Relaxed structures from a DFT study of an O vacancy holding one H in amorphous In-Zn oxide (In:Zn = 2:1)

They can include metastable forms and reference structures, such as a clean host or a free molecule. Learned potentials proposed many of the starting structures, and made any amorphous part.

A periodic cell (HIn48O95Zn24, charge +1), relaxed in r2SCAN:
168
Lattice="13.0123 0 0 0 13.0123 0 0 0 13.0123" pbc="T T T"
O 3.68 1.308 0.627
Zn 5.689 5.397 0.552
O 10.778 6.521 0.638
In 2.699 12.315 0.651
In 4.165 9.384 0.826
In 9.191 2.853 0.917
O 2.708 7.92 0.913
Zn 7.636 0.157 1.021
O 7.687 11.144 0.988
O 0.915 5.58 1.052
O 7.228 6.454 1.117
Zn 9.653 10.888 1.145
Zn 1.179 9.252 1.386
O 0.237 12.117 1.366
In 12.134 1.005 1.541
O 0.908 2.285 1.483
O 3.999 5.545 1.614
In 7.421 8.833 1.583
O 11.172 2.909 1.665
O 2.707 10.533 1.842
O 10.422 12.624 2.115
In 12.943 4.089 2.18
O 10.813 9.752 2.253
O 8.178 1.377 2.359
O 5.613 2.922 2.367
In 11.154 7.482 2.396
O 0.351 7.905 2.547
O 5.428 9.165 2.534
In 4.54 1.193 2.62
O 8.635 4.05 2.557
In 2.237 6.704 2.614
H 5.58 12.579 2.644
O 2.744 0.09 2.745
O 8.88 7.828 2.862
In 12.028 11.426 2.942
In 7.953 5.946 3.099
Zn 5.945 11.016 3.206
In 4.432 4.357 3.335
O 11.481 5.378 3.31
Zn 7.274 2.758 3.364
Zn 10.431 3.739 3.443
Zn 9.402 0.514 3.622
O 12.58 0.566 3.705
O 7.661 10.251 3.658
In 1.518 1.495 3.835
In 2.637 11.365 3.872
O 0.433 3.279 4.026
O 6.106 5.508 3.985
O 0.739 10.526 3.954
O 2.663 5.258 4.05
In 9.682 9.497 4.093
O 3.622 2.385 4.206
O 2.693 7.968 4.325
Zn 4.553 8.705 4.257
O 11.223 8.052 4.464
O 10.126 2.22 4.604
In 0.449 8.364 4.602
O 4.442 10.681 4.642
O 11.136 11.043 4.815
O 8.822 5.634 5.04
Zn 0.974 4.608 5.2
O 8.533 12.6 5.158
O 7.019 2.63 5.253
Zn 11.829 1.54 5.351
O 1.777 12.926 5.377
In 10.979 6.219 5.486
Zn 7.453 10.841 5.479
O 0.139 6.466 5.609
O 5.454 0.181 5.835
In 3.345 6.374 5.82
O 5.166 7.561 5.797
In 0.043 11.532 5.763
In 4.877 2.328 5.974
In 8.963 3.636 5.994
In 6.556 5.788 6.028
O 9.034 9.794 6.057
O 4.699 4.595 6.339
O 10.92 4.36 6.397
O 0.479 9.422 6.364
In 7.412 0.796 6.528
Zn 4.836 11.529 6.483
In 9.972 11.757 6.536
O 0.169 2.281 6.641
O 1.991 5.004 6.746
O 11.709 12.955 6.731
O 6.556 10.488 7.152
In 1.535 0.783 7.372
O 8.826 2.148 7.408
O 7.659 4.682 7.399
O 10.8 7.41 7.438
O 3.235 2.052 7.54
Zn 0.876 6.514 7.469
O 2.665 7.59 7.51
Zn 12.039 8.943 7.544
O 7.38 7.424 7.563
In 5.543 8.662 7.582
In 9.126 8.617 7.707
O 4.023 10.263 7.73
O 1.018 11.603 7.67
O 5.946 1.938 7.794
Zn 3.258 4.019 7.751
In 2.001 9.665 7.825
In 12.069 3.524 7.853
O 10.986 10.474 7.976
O 8.518 12.53 7.952
Zn 7.223 3.122 8.558
O 0.003 5.189 8.703
O 0.262 8.032 8.814
In 12.153 12.019 8.763
Zn 9.471 1.312 8.967
In 4.523 1.097 9.069
In 7.82 5.979 9.111
In 7.408 11.183 9.11
O 0.423 0.741 9.201
O 3.102 12.577 9.238
O 5.12 7.493 9.255
O 3.116 4.986 9.441
O 9.809 5.602 9.54
In 11.569 6.677 9.473
O 8.66 9.484 9.498
O 11.004 2.892 9.555
In 3.107 7.179 9.555
O 5.799 12.532 9.7
O 10.725 0.157 9.89
O 6.548 4.488 9.905
O 2.558 9.35 9.917
In 4.12 10.909 9.974
O 7.971 2.052 10.133
Zn 1.588 12.61 10.338
O 5.95 9.964 10.364
O 0.151 11.138 10.431
In 1.145 4.75 10.515
In 12.222 1.609 10.665
O 4.393 2.228 10.773
Zn 10.452 4.3 10.819
O 11.446 8.293 10.82
In 0.539 8.926 10.787
Zn 7.018 0.608 10.909
In 4.645 4.332 10.852
O 7.824 6.971 10.982
O 1.678 6.837 11.118
In 6.023 7.927 11.123
O 8.075 11.812 11.085
O 0.691 2.862 11.222
O 12.151 5.333 11.201
In 9.739 9.363 11.269
Zn 7.559 3.543 11.373
In 9.81 12.829 11.744
O 4.737 6.344 11.866
O 2.78 4.198 12.069
O 1.549 0.138 12.168
O 9.133 4.318 12.305
In 6.355 11.118 12.256
O 11.723 0.6 12.445
O 10.587 10.983 12.372
O 4.097 11.069 12.409
In 12.684 11.573 12.453
Zn 5.197 1.913 12.581
O 5.99 3.719 12.56
O 6.193 0.229 12.683
O 8.757 1.264 12.716
In 2.038 2.287 12.692
O 0.516 9.668 12.708
In 2.827 6.116 12.842
In 8.874 6.493 12.752
Zn 12.427 6.063 12.891
O 6.012 9.035 12.924
O 8.873 8.646 13.004

A periodic cell (HIn48O95Zn24, charge +1), relaxed in HSE06:
168
Lattice="13.0123 0 0 0 13.0123 0 0 0 13.0123" pbc="T T T"
Zn 5.687 5.389 0.55
O 3.676 1.319 0.62
O 10.769 6.555 0.642
In 2.763 12.316 0.624
In 4.174 9.38 0.844
In 9.192 2.847 0.913
O 2.722 7.912 0.921
Zn 7.635 0.165 1
O 7.675 11.13 0.993
O 0.91 5.575 1.069
O 7.233 6.446 1.122
Zn 9.654 10.915 1.157
Zn 1.186 9.248 1.367
O 0.175 12.102 1.375
In 12.117 0.995 1.53
O 0.876 2.285 1.456
O 3.994 5.544 1.621
In 7.42 8.816 1.563
O 11.163 2.901 1.662
O 2.706 10.546 1.824
O 10.409 12.63 2.131
In 12.934 4.076 2.178
O 8.165 1.386 2.35
O 10.791 9.757 2.276
O 5.591 2.935 2.381
In 11.15 7.488 2.404
O 8.622 4.059 2.531
O 5.439 9.162 2.536
In 4.523 1.213 2.614
In 2.229 6.702 2.612
O 0.352 7.915 2.553
H 5.555 12.606 2.639
O 2.734 0.099 2.728
O 8.854 7.834 2.865
In 12.005 11.436 2.963
In 7.953 5.947 3.104
Zn 5.954 11.01 3.209
In 4.432 4.367 3.345
O 11.498 5.374 3.294
Zn 7.265 2.768 3.358
Zn 10.407 3.762 3.427
Zn 9.384 0.537 3.627
O 12.565 0.587 3.689
O 7.665 10.269 3.694
In 1.504 1.481 3.821
In 2.619 11.376 3.842
O 0.48 3.282 4.004
O 6.119 5.498 3.997
O 0.737 10.538 3.964
O 2.681 5.276 4.05
In 9.669 9.492 4.102
O 3.629 2.372 4.212
O 2.684 7.957 4.323
Zn 4.539 8.709 4.261
O 11.211 8.041 4.457
O 10.119 2.251 4.612
In 0.444 8.367 4.601
O 4.41 10.687 4.624
O 11.147 11.031 4.829
O 8.859 5.604 5.01
Zn 0.981 4.622 5.185
O 8.559 12.615 5.183
Zn 11.82 1.541 5.347
O 7.014 2.624 5.253
O 1.749 12.944 5.366
In 10.977 6.218 5.487
Zn 7.485 10.859 5.514
O 0.128 6.473 5.605
In 3.329 6.378 5.825
O 5.153 7.543 5.813
In 0.05 11.518 5.774
O 5.482 0.163 5.853
In 4.879 2.299 5.966
In 8.964 3.638 6
In 6.515 5.751 6.036
O 9.061 9.791 6.074
O 4.683 4.581 6.329
O 10.904 4.384 6.428
O 0.489 9.413 6.366
In 7.42 0.8 6.537
Zn 4.848 11.501 6.467
In 9.993 11.76 6.545
O 0.134 2.306 6.658
O 1.989 5.008 6.741
O 11.731 12.951 6.72
O 6.565 10.455 7.17
In 1.495 0.81 7.345
O 8.81 2.159 7.412
O 7.654 4.693 7.387
O 10.79 7.422 7.446
O 3.221 2.024 7.536
Zn 0.866 6.511 7.467
O 2.651 7.583 7.518
Zn 12.035 8.947 7.546
O 7.376 7.415 7.593
In 5.548 8.643 7.585
Zn 3.247 4.005 7.744
In 9.11 8.605 7.71
O 4.027 10.239 7.721
O 1.04 11.606 7.662
O 5.926 1.937 7.785
In 2.008 9.662 7.821
In 12.056 3.554 7.867
O 8.523 12.52 7.942
O 11.023 10.504 7.97
Zn 7.201 3.12 8.553
O 0.004 5.196 8.72
O 0.252 8.034 8.826
In 12.175 12.027 8.763
Zn 9.467 1.331 8.974
In 4.519 1.075 9.056
In 7.836 5.966 9.115
In 7.431 11.176 9.111
O 0.439 0.733 9.198
O 5.09 7.537 9.279
O 3.136 12.546 9.303
O 3.118 4.979 9.443
In 11.579 6.688 9.485
O 8.699 9.496 9.497
O 11.025 2.901 9.567
O 9.821 5.623 9.554
In 3.095 7.174 9.553
O 5.821 12.521 9.65
O 10.737 0.169 9.878
O 6.546 4.495 9.892
O 2.551 9.354 9.903
In 4.152 10.875 9.937
O 7.967 2.055 10.136
Zn 1.593 12.602 10.349
O 5.966 9.967 10.388
O 0.141 11.148 10.441
In 1.153 4.751 10.526
In 12.237 1.605 10.652
O 4.435 2.232 10.734
In 4.645 4.328 10.848
Zn 10.47 4.316 10.828
O 11.453 8.301 10.82
In 0.538 8.947 10.773
Zn 7.015 0.588 10.877
O 7.801 6.943 10.988
O 1.699 6.827 11.122
In 6.02 7.916 11.133
O 8.082 11.816 11.084
O 0.713 2.851 11.194
O 12.171 5.342 11.214
In 9.756 9.363 11.278
Zn 7.554 3.552 11.366
In 9.823 12.831 11.722
O 4.736 6.33 11.868
O 2.777 4.188 12.077
O 1.562 0.123 12.192
O 9.134 4.318 12.309
In 6.366 11.111 12.262
O 11.736 0.597 12.423
O 10.58 10.991 12.373
O 4.134 11.062 12.45
O 5.983 3.717 12.546
In 12.682 11.567 12.463
Zn 5.187 1.907 12.555
O 6.2 0.229 12.658
O 8.796 1.25 12.725
In 2.016 2.284 12.699
O 0.509 9.662 12.693
In 2.837 6.105 12.847
In 8.864 6.488 12.755
Zn 12.421 6.082 12.906
O 6.003 9.019 12.927
O 8.854 8.632 12.976

A periodic cell (HIn48O95Zn24, net moment 1 μB), relaxed in r2SCAN:
168
Lattice="13.0123 0 0 0 13.0123 0 0 0 13.0123" pbc="T T T"
O 8.889 8.673 0.069
In 3.263 12.195 0.332
Zn 5.697 5.496 0.548
O 10.822 6.536 0.607
Zn 7.685 0.464 0.853
O 3.673 1.218 0.863
In 9.299 2.964 0.934
O 2.801 8 0.92
O 0.927 5.711 0.987
O 7.883 11.496 0.975
O 7.311 6.405 1.123
In 4.351 9.394 1.184
Zn 9.719 10.911 1.159
O 0.877 2.382 1.267
Zn 1.23 9.277 1.308
O 5.132 11.385 1.329
O 0.208 12.157 1.398
In 12.237 1.038 1.568
O 4.011 5.551 1.601
In 7.405 8.619 1.633
O 11.234 2.934 1.719
O 2.624 10.648 1.705
In 13.005 4.147 2.033
O 10.86 9.754 2.235
O 10.496 12.689 2.168
O 8.259 1.497 2.308
In 11.222 7.459 2.389
O 5.54 2.828 2.45
O 0.412 7.946 2.525
O 8.707 4.071 2.622
In 2.343 6.784 2.614
O 5.519 8.491 2.631
Zn 6.614 11.544 2.585
In 4.5 1.061 2.878
O 8.963 7.756 2.892
In 12.061 11.426 2.942
H 6.032 0.033 3.186
In 7.986 5.922 3.162
In 4.45 4.36 3.306
O 11.515 5.419 3.298
Zn 7.273 2.781 3.361
Zn 10.549 3.737 3.497
O 7.694 10.213 3.463
Zn 9.39 0.53 3.585
In 2.696 11.496 3.722
O 12.682 0.621 3.8
O 0.427 3.455 3.936
O 2.726 5.293 4.032
O 6.152 5.432 4.037
In 9.725 9.476 4.048
O 0.804 10.595 3.95
O 3.51 2.344 4.31
O 2.717 7.974 4.365
Zn 4.664 8.743 4.35
In 1.403 1.722 4.454
O 11.277 8.073 4.454
O 10.109 2.212 4.618
In 0.509 8.413 4.563
O 4.31 10.626 4.654
O 11.154 11.041 4.803
Zn 0.956 4.827 5.062
O 8.855 5.646 5.109
O 8.474 12.565 5.084
O 7.023 2.631 5.261
Zn 7.359 10.74 5.3
Zn 11.68 1.389 5.402
O 1.9 12.881 5.414
In 10.986 6.234 5.479
O 0.135 6.536 5.615
In 0.065 11.542 5.747
In 3.38 6.395 5.835
O 5.397 0.25 5.879
O 5.199 7.564 5.917
In 4.896 2.383 6.037
In 8.975 3.646 6.015
O 8.979 9.755 5.975
In 6.555 5.823 6.087
O 0.467 9.422 6.339
Zn 4.816 11.51 6.349
O 10.994 4.318 6.356
O 4.706 4.608 6.381
In 7.38 0.767 6.51
O 0.317 2.111 6.503
In 9.908 11.706 6.472
O 1.972 4.986 6.679
O 11.635 12.917 6.738
O 6.537 10.517 7.017
O 8.819 2.117 7.372
O 7.675 4.701 7.438
O 10.782 7.376 7.421
In 1.695 0.627 7.506
Zn 0.876 6.484 7.468
O 2.625 7.551 7.508
Zn 12.04 8.892 7.487
O 3.238 2.104 7.577
O 7.425 7.458 7.632
In 12.23 3.448 7.736
In 5.603 8.711 7.743
In 9.157 8.656 7.701
O 3.989 10.275 7.666
O 0.969 11.553 7.67
Zn 3.223 4.058 7.754
In 2.004 9.628 7.76
O 5.951 1.975 7.85
O 10.964 10.425 7.899
O 8.516 12.512 7.919
Zn 7.255 3.14 8.571
O 0.028 5.129 8.676
O 0.199 7.978 8.803
In 12.093 11.974 8.758
Zn 9.485 1.3 8.927
In 4.512 1.19 9.138
In 7.417 11.17 9.086
O 3.039 12.692 9.095
O 0.364 0.676 9.176
In 7.782 6 9.168
O 5.116 7.281 9.243
O 11.073 2.874 9.44
In 11.567 6.624 9.448
O 3.105 4.967 9.464
O 8.771 9.551 9.508
O 9.779 5.61 9.584
In 3.09 7.171 9.552
O 5.777 12.543 9.579
O 2.518 9.322 9.838
O 5.937 9.754 9.825
In 4.159 10.95 9.762
O 10.682 0.133 9.89
O 6.552 4.464 9.966
O 7.992 2.052 10.107
Zn 1.583 12.572 10.327
O 0.135 11.128 10.428
In 1.164 4.705 10.524
In 12.215 1.599 10.644
In 0.526 8.925 10.745
Zn 6.963 0.61 10.793
Zn 10.468 4.243 10.751
O 4.297 2.21 10.933
In 4.641 4.339 10.898
O 11.443 8.195 10.874
O 0.831 2.741 11.048
O 7.809 7.049 11.008
O 1.652 6.832 11.12
In 5.973 7.987 11.09
O 7.971 11.822 11.113
O 12.173 5.254 11.18
In 9.763 9.334 11.313
Zn 7.579 3.49 11.416
O 4.222 11.107 11.841
In 9.79 12.818 11.757
O 4.749 6.366 11.899
O 2.771 4.213 12.109
O 1.732 0.032 12.17
O 9.17 4.345 12.276
O 11.773 0.586 12.422
O 10.607 10.993 12.357
In 6.308 11.251 12.45
In 12.752 11.588 12.483
O 6.212 0.438 12.594
O 8.906 1.434 12.626
In 2.114 2.199 12.607
O 6.013 3.77 12.617
In 8.921 6.504 12.718
O 0.412 9.607 12.684
Zn 5.172 2.045 12.835
In 2.821 6.164 12.842
Zn 12.46 6.212 12.767
O 6.045 9.116 12.889

A periodic cell (HIn48O95Zn24, net moment 1 μB), relaxed in HSE06:
168
Lattice="13.0123 0 0 0 13.0123 0 0 0 13.0123" pbc="T T T"
O 8.855 8.654 0.041
In 3.278 12.199 0.321
Zn 5.704 5.474 0.536
O 10.818 6.577 0.601
Zn 7.684 0.456 0.841
O 3.676 1.234 0.835
In 9.3 2.949 0.925
O 2.806 7.983 0.923
O 0.938 5.678 1.01
O 7.865 11.49 0.978
O 7.315 6.397 1.131
In 4.344 9.387 1.175
Zn 9.716 10.951 1.183
O 0.85 2.369 1.288
Zn 1.237 9.267 1.286
O 5.122 11.372 1.308
O 0.161 12.14 1.396
In 12.221 1.025 1.573
O 4.021 5.568 1.61
In 7.4 8.596 1.618
O 11.224 2.919 1.713
O 2.628 10.651 1.685
In 12.997 4.127 2.064
O 10.493 12.692 2.19
O 8.248 1.499 2.301
O 10.842 9.764 2.255
In 11.222 7.453 2.396
O 5.524 2.887 2.5
O 0.411 7.949 2.529
O 8.695 4.076 2.585
In 2.326 6.78 2.608
O 5.528 8.534 2.625
Zn 6.586 11.499 2.58
In 4.486 1.117 2.832
O 8.952 7.759 2.89
In 12.049 11.427 2.963
H 5.96 0.049 3.158
In 8.012 5.921 3.171
In 4.477 4.427 3.332
O 11.547 5.405 3.266
Zn 7.275 2.783 3.36
Zn 10.515 3.757 3.478
O 7.705 10.222 3.485
Zn 9.382 0.554 3.596
In 2.678 11.488 3.707
O 12.683 0.629 3.793
O 0.472 3.443 3.947
O 2.744 5.313 4.033
O 0.795 10.598 3.958
O 6.185 5.476 4.058
In 9.723 9.466 4.055
O 3.5 2.292 4.316
Zn 4.653 8.741 4.35
O 2.704 7.964 4.357
O 11.271 8.053 4.444
In 1.405 1.698 4.46
O 10.115 2.235 4.626
In 0.501 8.414 4.563
O 4.274 10.622 4.65
O 11.167 11.028 4.819
Zn 0.969 4.825 5.068
O 8.943 5.596 5.063
O 8.5 12.577 5.108
O 7.028 2.626 5.261
Zn 7.398 10.762 5.324
Zn 11.693 1.398 5.403
O 1.87 12.875 5.434
In 10.999 6.229 5.497
O 0.132 6.538 5.611
In 3.353 6.416 5.843
In 0.067 11.53 5.763
O 5.432 0.228 5.906
O 5.177 7.551 5.94
In 4.898 2.346 6.011
In 8.993 3.649 6.026
O 9.008 9.754 5.988
In 6.495 5.797 6.11
O 4.687 4.586 6.342
O 0.48 9.413 6.342
Zn 4.825 11.484 6.339
O 11.006 4.325 6.392
In 7.395 0.774 6.517
O 0.306 2.122 6.533
In 9.927 11.707 6.486
O 1.978 5.004 6.682
O 11.648 12.913 6.734
O 6.542 10.487 7.022
O 8.812 2.131 7.381
O 7.677 4.722 7.413
O 10.775 7.394 7.425
In 1.683 0.625 7.511
Zn 0.863 6.482 7.473
O 2.607 7.556 7.52
Zn 12.04 8.904 7.497
O 3.236 2.085 7.553
Zn 3.221 4.044 7.739
O 7.422 7.458 7.656
In 9.147 8.653 7.706
O 3.992 10.262 7.679
O 0.968 11.546 7.68
O 5.944 1.988 7.825
In 12.23 3.455 7.76
In 5.604 8.706 7.758
In 2.011 9.633 7.763
O 10.988 10.449 7.909
O 8.515 12.503 7.914
Zn 7.242 3.147 8.559
O 0.034 5.124 8.694
O 0.188 7.972 8.818
In 12.106 11.985 8.765
Zn 9.475 1.312 8.94
In 4.52 1.171 9.089
In 7.422 11.163 9.082
O 3.044 12.686 9.098
O 0.377 0.677 9.19
In 7.812 5.999 9.164
O 5.082 7.311 9.261
O 11.094 2.875 9.463
O 3.105 4.961 9.458
In 11.576 6.638 9.463
O 8.789 9.559 9.505
O 5.784 12.537 9.542
O 9.798 5.623 9.584
In 3.069 7.173 9.554
O 2.495 9.325 9.833
O 5.947 9.753 9.83
In 4.177 10.952 9.754
O 10.688 0.14 9.885
O 6.565 4.485 9.941
O 7.98 2.054 10.108
Zn 1.595 12.575 10.344
O 0.126 11.147 10.444
In 1.174 4.705 10.531
In 12.224 1.589 10.648
In 0.514 8.949 10.733
Zn 6.953 0.597 10.776
O 4.373 2.232 10.844
Zn 10.491 4.262 10.759
O 11.435 8.232 10.847
In 4.651 4.35 10.872
O 7.796 7.022 11.011
O 0.804 2.761 11.085
O 1.679 6.809 11.13
In 5.975 7.976 11.088
O 7.965 11.821 11.108
O 12.189 5.28 11.187
In 9.759 9.337 11.319
Zn 7.577 3.506 11.401
In 9.789 12.814 11.734
O 4.233 11.137 11.82
O 4.752 6.351 11.896
O 2.79 4.184 12.11
O 1.752 0.051 12.184
O 9.174 4.343 12.281
O 11.775 0.575 12.413
O 10.582 10.998 12.362
In 6.308 11.247 12.448
In 12.724 11.575 12.49
O 6.212 0.429 12.582
O 8.927 1.413 12.632
In 2.068 2.206 12.644
O 6.008 3.762 12.592
Zn 5.149 2.027 12.732
In 8.913 6.496 12.724
O 0.404 9.606 12.67
In 2.838 6.136 12.848
Zn 12.465 6.192 12.801
O 6.024 9.112 12.876

A periodic cell (HIn48O95Zn24, charge -1), relaxed in r2SCAN:
168
Lattice="13.0123 0 0 0 13.0123 0 0 0 13.0123" pbc="T T T"
O 3.927 1.41 0.594
In 3.134 12.354 0.594
O 10.763 6.493 0.658
In 9.223 2.771 0.947
O 2.764 7.991 0.904
In 4.231 9.506 0.872
Zn 9.707 10.228 0.857
Zn 5.757 4.901 1.009
O 0.917 5.635 1.041
O 7.955 11.104 0.972
O 7.214 6.33 1.127
Zn 1.173 9.268 1.332
O 5.114 11.572 1.383
O 0.083 12.082 1.37
In 12.199 1.018 1.542
O 0.98 2.297 1.461
In 7.297 8.606 1.512
Zn 8.503 12.852 1.482
O 11.225 2.923 1.664
O 3.993 5.57 1.696
O 2.59 10.572 1.714
In 0.017 4.093 2.16
O 10.867 9.696 2.258
O 10.406 12.824 2.274
O 5.679 3.319 2.388
In 11.223 7.426 2.425
O 8.272 1.468 2.458
O 8.702 4.089 2.545
O 5.448 8.889 2.53
In 4.704 1.356 2.594
In 2.299 6.801 2.622
O 0.379 7.925 2.556
O 2.851 0.185 2.69
O 8.85 7.852 2.836
Zn 5.944 11.005 3.017
In 11.94 11.454 2.951
H 5.961 0.323 3.213
In 8.017 5.954 3.158
O 11.589 5.388 3.32
Zn 7.293 2.829 3.39
Zn 10.483 3.792 3.432
In 4.433 4.5 3.609
O 12.665 0.584 3.738
O 7.632 10.353 3.652
In 2.643 11.411 3.734
Zn 9.494 0.715 3.843
In 1.615 1.507 3.83
O 0.737 10.579 3.941
O 0.499 3.286 4.028
O 2.603 5.379 4.102
O 6.167 5.692 4.061
In 9.632 9.513 4.051
O 3.692 2.474 4.191
Zn 4.615 8.734 4.299
O 2.697 8.063 4.356
O 11.196 8.063 4.465
O 4.471 10.736 4.501
In 0.45 8.423 4.593
O 10.243 2.346 4.707
O 11.124 11.037 4.819
O 8.968 5.622 5.032
Zn 0.963 4.671 5.181
O 8.563 12.686 5.229
O 7.055 2.662 5.276
Zn 11.954 1.565 5.367
Zn 7.419 10.921 5.443
O 1.857 12.932 5.385
In 11.029 6.234 5.528
O 0.157 6.525 5.641
In 0.081 11.576 5.736
In 3.285 6.494 5.883
O 5.119 7.645 5.895
O 5.451 0.224 5.98
In 4.905 2.333 5.983
O 9.019 9.843 6.021
In 9.001 3.699 6.063
In 6.495 5.902 6.112
O 4.663 4.634 6.189
O 0.457 9.443 6.363
Zn 4.79 11.521 6.392
O 10.962 4.408 6.525
In 7.41 0.829 6.605
In 9.984 11.765 6.556
O 0.263 2.239 6.694
O 1.968 5.026 6.749
O 11.725 12.955 6.734
O 6.531 10.563 7.087
In 1.632 0.706 7.44
O 7.625 4.737 7.409
O 3.264 2.085 7.501
O 8.829 2.201 7.472
Zn 0.873 6.513 7.533
O 10.795 7.407 7.451
O 7.423 7.463 7.515
Zn 12.029 8.953 7.543
O 2.643 7.561 7.614
In 9.138 8.644 7.643
O 3.945 10.286 7.633
Zn 3.211 4.021 7.733
In 5.561 8.753 7.723
O 1.002 11.581 7.67
O 5.964 2.047 7.836
In 1.973 9.617 7.847
In 12.141 3.464 7.886
O 10.978 10.477 8.001
O 8.537 12.553 8.002
Zn 7.299 3.15 8.612
O 0.008 5.165 8.741
O 0.22 8.04 8.806
In 12.197 11.996 8.794
Zn 9.475 1.263 8.99
In 4.531 1.151 9.052
In 7.735 6.043 9.131
O 5.254 7.202 9.104
In 7.351 11.192 9.088
O 3.046 12.672 9.138
O 0.433 0.725 9.253
O 3.085 4.936 9.441
In 11.535 6.603 9.449
O 8.639 9.509 9.428
O 11.025 2.853 9.57
O 9.728 5.595 9.596
O 5.754 12.534 9.62
In 3.225 7.125 9.667
O 5.842 9.744 9.805
O 10.736 0.109 9.905
O 2.588 9.287 9.912
In 4.112 10.958 9.888
O 6.577 4.474 9.959
O 8.002 1.968 10.19
Zn 1.652 12.668 10.429
O 0.246 11.129 10.462
In 1.142 4.739 10.571
In 12.229 1.585 10.715
O 4.229 2.267 10.758
Zn 10.426 4.252 10.809
O 11.427 8.182 10.807
In 0.562 8.846 10.785
In 4.632 4.377 10.873
Zn 6.92 0.568 10.992
O 7.836 7.068 11.008
In 5.983 7.996 11.029
O 1.603 6.818 11.145
In 9.685 9.188 11.145
O 7.923 11.803 11.122
O 12.108 5.269 11.22
O 0.726 2.83 11.26
Zn 7.541 3.464 11.395
O 4.487 6.544 11.561
In 9.77 12.72 11.713
O 4.125 11.099 12.04
O 2.796 4.246 12.117
O 10.584 10.854 12.205
O 1.718 0.135 12.273
O 9.122 4.223 12.325
O 11.709 0.533 12.449
Zn 5.341 1.774 12.351
O 5.945 3.697 12.522
In 12.691 11.501 12.461
In 6.311 11.409 12.602
In 2.159 2.279 12.68
O 0.303 9.509 12.715
In 8.857 6.378 12.757
O 6.04 9.169 12.808
O 8.754 1.061 12.864
Zn 12.427 6.094 12.866
In 2.868 6.163 12.885
O 8.903 8.578 13.01
